Relaxed structures from a DFT study of a free-standing (110) film of 6 cation layers cut from tetragonal (P42/nmc) Hf0.5Zr0.5O2; indexed on a 3.6 × 3.6 × 5.2 Å cell, Hf and Zr in alternate planes, at +3% biaxial strain, bare

They can include metastable forms, forms that only their symmetry keeps from distorting, and reference structures, such as a clean host or a free molecule. Many lattices were held, and may come from another functional. Learned potentials proposed many of the starting structures, and made any amorphous part.

A bulk crystal (Hf0.5Zr0.5O2), relaxed in r2SCAN+rVV10 with the lattice of the film's plane held:
{"group": "C222", "cell": {"a": 4.999, "b": 5.214, "c": 5.336}, "sites": [["Hf", "2d", 0, 0, 0.5], ["O", "4k", 0.25, 0.25, 0.3136], ["O", "4k", 0.25, 0.25, 0.8101], ["Zr", "2b", 0, 0.5, 0]]}

A film (6 Hf, 24 O and 6 Zr atoms), relaxed in r2SCAN+rVV10:
36
Lattice="5.2143 0 0 0 5.336 0 0 0 28.3" pbc="T T F"
O 0.936 1.891 7.027
O 1.588 4.551 7.016
Zr 2.215 0.808 8.006
Hf 0.352 3.475 8.102
O 3.855 2.122 8.803
O 3.972 4.758 8.801
O 1.343 2.282 9.493
O 1.272 4.93 9.489
Zr 4.945 0.884 10.244
Hf 2.866 3.554 10.244
O 4.341 2.659 11.289
O 3.454 5.316 11.271
O 0.828 0.87 12.013
O 1.746 3.53 11.992
Hf 0.235 2.646 13.035
Zr 2.366 5.317 13.032
O 3.868 1.285 13.88
O 3.958 3.93 13.877
O 1.351 1.432 14.423
O 1.261 4.077 14.42
Zr 4.973 0.046 15.268
Hf 2.842 2.716 15.265
O 4.354 1.833 16.308
O 3.437 4.493 16.288
O 0.847 0.048 17.03
O 1.734 2.705 17.01
Hf 0.259 1.811 18.056
Zr 2.339 4.482 18.056
O 3.88 0.434 18.811
O 3.951 3.082 18.806
O 1.366 0.607 19.499
O 1.249 3.243 19.497
Hf 2.96 1.891 20.198
Zr 4.824 4.56 20.294
O 4.198 0.816 21.284
O 3.543 3.476 21.272

A film (6 Hf, 24 O and 6 Zr atoms), relaxed in r2SCAN+rVV10 with its symmetry held:
36
Lattice="5.2143 0 0 0 5.336 0 0 0 28.5" pbc="T T F"
O 1.301 1.368 7.02
O 3.914 3.968 7.02
Zr 2.607 0 7.807
Hf 0 2.668 8.028
O 3.901 1.206 8.834
O 1.313 4.13 8.834
O 1.183 1.549 9.532
O 4.032 3.787 9.532
Hf 2.607 2.668 10.436
Zr 0 0 10.49
O 3.919 1.619 11.577
O 1.295 3.717 11.577
O 1.206 0.97 11.926
O 4.008 4.366 11.926
Hf 0 2.668 12.937
Zr 2.607 0 13.049
O 3.911 1.045 14.25
O 1.304 1.755 14.25
O 3.911 3.581 14.25
O 1.304 4.291 14.25
Zr 0 0 15.451
Hf 2.607 2.668 15.563
O 1.401 0.97 16.574
O 3.813 4.366 16.574
O 3.902 1.619 16.923
O 1.312 3.717 16.923
Zr 2.607 0 18.01
Hf 0 2.668 18.064
O 1.425 1.549 18.968
O 3.79 3.787 18.968
O 3.92 1.206 19.666
O 1.294 4.13 19.666
Hf 2.607 2.668 20.472
Zr 0 0 20.693
O 1.306 1.368 21.48
O 3.908 3.968 21.48

A film (6 Hf, 24 O and 6 Zr atoms), relaxed in r2SCAN+rVV10:
36
Lattice="5.2143 0 0 0 5.336 0 0 0 28.9" pbc="T T F"
O 0.912 0.946 7.019
O 3.68 3.602 7.277
Zr 2.197 4.991 7.847
Hf 4.901 2.224 8.16
O 3.448 0.881 8.815
O 1.243 3.483 8.885
O 0.853 0.839 9.554
O 4.043 3.163 9.931
Hf 2.523 1.837 10.543
Zr 0.313 4.477 10.6
O 2.126 5.332 11.493
O 1.128 2.816 11.601
O 3.708 1.818 12.254
O 4.638 4.552 12.409
Zr 3 0.047 13.326
Hf 5.19 2.71 13.336
O 1.457 1.436 14.153
O 1.546 4.062 14.203
O 4.153 1.28 14.7
O 4.064 3.905 14.749
Hf 2.583 2.631 15.566
Zr 0.393 5.294 15.577
O 2.032 0.788 16.493
O 1.099 3.522 16.647
O 3.735 2.525 17.301
O 4.735 0.01 17.411
Zr 2.921 0.864 18.302
Hf 5.13 3.504 18.358
O 1.435 2.177 18.972
O 3.459 4.501 19.346
O 3.851 1.859 20.016
O 0.842 4.46 20.086
Hf 2.294 3.117 20.74
Zr 4.806 0.351 21.054
O 1.074 1.739 21.626
O 3.519 4.396 21.881
